Relaxed point defects in AgCuCdGeSe4 (I-4)

Each is one defect in a periodic cell, named by the atoms that it adds and removes. Nearby atoms may have rearranged, and its site needn't be the most stable one. Unless it was free, the lattice is the bulk crystal's, which may come from another functional.

One interstitial S atom (Ag6Cd6Cu6Ge6SSe24, charge -2), loosely relaxed in r2SCAN:
49
Lattice="2.9434 -8.8303 -5.6965 2.9434 8.8303 -5.6965 8.8303 -2.9434 5.6965" pbc="T T T"
Ge 8.87 -0.171 -8.484
Cd 6.143 -3.687 -7.746
Se 4.467 1.386 -7.267
Se 7.315 -1.33 -7.056
Se 4.021 -5.196 -6.163
Ag 3.164 -2.784 -6.117
Ag 9.064 -2.886 -5.865
Cu 5.813 0.056 -5.777
Cu 5.812 5.803 -5.774
Ag 3.113 -8.552 -5.729
Cu 6.257 -5.703 -5.73
Ag 2.977 2.889 -5.712
Se 12.846 -3.902 -4.693
Se 7.175 1.471 -4.365
Se 4.948 -7.449 -4.268
Se 4.584 -1.426 -4.321
Se 10.409 -1.26 -4.277
Se 4.642 4.328 -4.258
Se 7.328 -4.22 -4.249
S 12.867 -6.59 -3.351
Cd 2.997 -5.849 -3.275
Ge 11.753 -2.763 -3.001
Ge 5.852 -2.894 -2.894
Cd 2.77 -0.002 -2.915
Ge 5.962 2.91 -2.92
Ge 11.693 2.936 -2.869
Cd 8.828 -5.926 -2.805
Cd 8.768 0.094 -2.74
Cd 8.826 5.809 -2.714
Se 10.28 -10.054 -1.497
Se 4.377 -4.222 -1.544
Se 10.34 -4.068 -1.495
Se 4.403 1.682 -1.537
Se 7.31 -7.626 -1.355
Se 1.367 -1.687 -1.39
Se 7.26 -1.678 -1.382
Se 10.313 1.727 -1.319
Se 7.399 4.01 -1.341
Ag 5.866 -5.827 -0.084
Ag 5.539 -0.189 -0.098
Cu 8.917 -8.791 0
Cu 8.816 -2.909 -0.015
Cu 8.836 2.766 0.377
Se 10.074 -7.1 1.281
Se 7.141 1.272 1.285
Se 7.53 -4.415 1.379
Se 10.011 -1.367 1.394
Se 4.142 -1.688 1.464
Ge 8.868 0.278 2.872

One interstitial S atom (Ag6Cd6Cu6Ge6SSe24), loosely relaxed in r2SCAN:
49
Lattice="2.9434 -8.8303 -5.6965 2.9434 8.8303 -5.6965 8.8303 -2.9434 5.6965" pbc="T T T"
Ge 8.765 -0.01 -8.547
Cd 5.782 2.884 -8.512
Cd 5.713 -2.805 -8.383
Se 4.297 -4.643 -7.073
Se 4.257 1.171 -7.133
Se 7.314 -1.157 -6.999
Ag 8.723 -2.987 -5.773
Cu 5.792 -5.907 -5.697
Cu 5.836 5.859 -5.7
Cu 5.77 0.034 -5.594
S 6.414 1.974 -4.699
Se 10.582 -1.637 -4.464
Se 13.025 -4.424 -4.395
Se 4.559 -7.395 -4.284
Se 7.055 -4.407 -4.309
Se 4.592 -1.548 -4.262
Se 4.326 4.652 -4.286
Se 8.404 1.688 -3.563
Cd 8.797 -5.947 -2.98
Ge 11.753 -3.039 -2.961
Ge 5.557 3.116 -2.953
Cd 8.778 -0.713 -2.873
Cd 2.908 0.04 -2.904
Cd 8.774 5.848 -2.878
Ge 5.761 -3.063 -2.8
Se 10.31 -10.1 -1.459
Se 7.379 -7.636 -1.486
Se 10.269 -4.237 -1.516
Se 10.35 1.734 -1.513
Se 7.193 4.184 -1.488
Se 1.502 -1.661 -1.433
Se 4.35 1.72 -1.425
Se 4.363 -4.326 -1.322
Se 7.104 -1.814 -1.249
Ag 6.246 -5.761 -0.145
Cu 8.948 -2.851 -0.117
Ag 11.791 0.086 -0.113
Cu 8.822 2.969 -0.146
Cu 8.861 -8.828 -0.03
Ag 11.71 -5.832 -0.024
Ag 5.774 0.094 0.075
Se 10.125 -1.362 1.326
Se 7.613 1.456 1.298
Se 10.082 -7.333 1.382
Se 7.73 -4.281 1.413
Se 4.128 -1.459 1.392
Ge 8.875 -5.835 2.821
Ge 8.803 0.002 2.795
Ag 8.838 -2.947 5.62

One interstitial S atom (Ag6Cd6Cu6Ge6SSe24, charge -1, atomic moments summing to 0.8 μB), loosely relaxed in r2SCAN:
49
Lattice="2.9434 -8.8303 -5.6965 2.9434 8.8303 -5.6965 8.8303 -2.9434 5.6965" pbc="T T T"
Ge 8.833 -0.145 -8.49
Cd 6.166 -3.662 -7.837
Se 4.434 1.33 -7.238
Se 7.301 -1.329 -7.061
Se 4.122 -5.168 -6.337
Ag 3.116 -8.51 -5.814
Ag 9.04 -2.871 -5.846
Cu 5.813 0.041 -5.755
Cu 6.301 -5.737 -5.738
Ag 2.989 2.907 -5.725
Cu 5.812 5.819 -5.746
Se 12.864 -3.888 -4.724
Se 7.2 1.449 -4.368
Se 4.91 -7.412 -4.285
Se 7.312 -4.227 -4.256
Se 4.58 -1.446 -4.321
Se 10.432 -1.28 -4.274
Se 4.675 4.299 -4.24
S 12.773 -6.473 -3.317
Cd 2.985 -5.888 -3.14
Ge 11.722 -2.807 -2.977
Ge 5.844 -2.905 -2.884
Cd 2.767 -0.011 -2.93
Ge 5.984 2.851 -2.903
Ge 11.727 2.92 -2.853
Cd 8.796 -5.93 -2.809
Cd 8.788 0.07 -2.73
Cd 8.847 5.811 -2.736
Se 10.265 -10.013 -1.518
Se 4.381 -4.216 -1.503
Se 10.312 -4.097 -1.474
Se 4.417 1.641 -1.546
Se 7.288 -7.623 -1.36
Se 1.38 -1.686 -1.379
Se 7.264 -1.692 -1.383
Se 10.321 1.73 -1.312
Se 7.387 4.037 -1.339
Ag 11.966 -5.75 -0.375
Ag 5.876 -5.816 -0.075
Ag 5.547 -0.211 -0.108
Cu 8.902 -8.774 -0.004
Cu 8.812 -2.902 0.004
Cu 8.809 2.852 0.414
Se 7.153 1.281 1.25
Se 10.11 -7.166 1.312
Se 7.56 -4.434 1.391
Se 10.012 -1.334 1.386
Se 4.131 -1.66 1.479
Ge 8.86 0.284 2.83
